Relaxed structures: I4/mmm Pt2Si(101) on P4/mmm MnPd(110)

2 cells of Pt2Si(101) on 2 of MnPd(110), with [010] along [1-10]; the film is strained by +2.1% and +0.8% in the plane and −1.5% along its normal. The learned potential PET-MAD placed the film on the substrate, for up to three pairs of terminations. DFT then relaxed up to 6 Å on each side of the interface, with the rest of the substrate held and the rest of the film rigid, and the same atoms of each slab alone.

The interface (12 Mn, 12 Pd, 16 Pt and 8 Si atoms), relaxed in r2SCAN+rVV10:
48
Lattice="0 4.0187 0 -7.1991 0 0 0 0 36" pbc="T T F"
Pd -5.399 0 6.556
Pd -1.8 0 6.556
Mn -3.6 2.009 6.556
Mn 0 2.009 6.556
Mn -3.6 0 8.565
Mn 0 0 8.565
Pd -5.399 2.009 8.565
Pd -1.8 2.009 8.565
Pd -5.399 0 10.574
Pd -1.8 0 10.574
Mn -3.6 2.009 10.574
Mn 0 2.009 10.574
Mn -7.191 0.003 12.591
Mn -3.591 0.001 12.59
Pd -5.392 2.012 12.581
Pd -1.793 2.01 12.581
Pd -1.783 0.009 14.573
Mn -7.181 2.037 14.638
Mn -3.582 1.994 14.643
Pd -5.378 4.018 14.573
Mn -7.184 0.062 16.52
Mn -3.585 3.959 16.532
Pd -5.394 1.969 16.707
Pd -1.787 2.062 16.704
Pt -3.447 1.055 18.767
Pt -7.046 3.009 18.769
Si -5.823 0.999 19.131
Si -2.224 3.065 19.129
Pt -1.063 1.005 20.163
Pt -4.662 3.061 20.164
Pt -5.883 1.046 21.688
Pt -2.283 3.02 21.687
Si -1.084 1.018 22.518
Si -4.683 3.049 22.518
Pt -3.474 1.029 23.287
Pt -7.074 3.038 23.287
Pt -0.955 1.029 24.928
Pt -4.554 3.038 24.928
Si -3.335 1.03 25.707
Si -6.934 3.039 25.707
Pt -5.71 1.028 26.521
Pt -2.11 3.038 26.521
Pt -3.308 1.029 28.088
Pt -6.908 3.038 28.088
Si -5.739 1.032 29.039
Si -2.139 3.041 29.039
Pt -0.924 1.03 29.449
Pt -4.523 3.039 29.449

The slab of P4/mmm MnPd(110) alone (12 Mn and 12 Pd atoms), relaxed in r2SCAN+rVV10:
24
Lattice="0 4.0187 0 -7.1991 0 0 0 0 24" pbc="T T F"
Pd -5.399 0 6.977
Pd -1.8 0 6.977
Mn -3.6 2.009 6.977
Mn 0 2.009 6.977
Mn -3.6 0 8.986
Mn 0 0 8.986
Pd -5.399 2.009 8.986
Pd -1.8 2.009 8.986
Pd -5.399 0 10.995
Pd -1.8 0 10.995
Mn -3.6 2.009 10.995
Mn 0 2.009 10.995
Mn -3.599 0 13.014
Mn 0 0 13.014
Pd -5.399 2.01 13.012
Pd -1.8 2.01 13.012
Pd -5.399 0.001 15.017
Pd -1.799 0.001 15.017
Mn -3.599 2.01 15.032
Mn 0 2.01 15.032
Pd -5.399 2.011 16.954
Pd -1.8 2.011 16.954
Mn -3.599 0.002 17.061
Mn 0 0.002 17.061

The strained slab of I4/mmm Pt2Si(101) alone (16 Pt and 8 Si atoms), relaxed in r2SCAN+rVV10:
24
Lattice="0 4.0187 0 -7.1991 0 0 0 0 24" pbc="T T F"
Pt -3.454 1.037 6.653
Pt -7.053 3.046 6.653
Si -5.833 1.036 7.082
Si -2.233 3.046 7.082
Pt -1.051 1.036 8.01
Pt -4.65 3.046 8.01
Pt -5.849 1.036 9.579
Pt -2.249 3.046 9.579
Si -1.032 1.036 10.392
Si -4.632 3.046 10.392
Pt -3.417 1.036 11.183
Pt -7.017 3.046 11.183
Pt -0.898 1.036 12.823
Pt -4.497 3.046 12.823
Si -3.278 1.037 13.602
Si -6.878 3.047 13.602
Pt -5.653 1.036 14.417
Pt -2.053 3.045 14.417
Pt -3.252 1.036 15.984
Pt -6.851 3.046 15.984
Si -5.682 1.039 16.935
Si -2.083 3.049 16.935
Pt -0.867 1.038 17.345
Pt -4.466 3.047 17.345
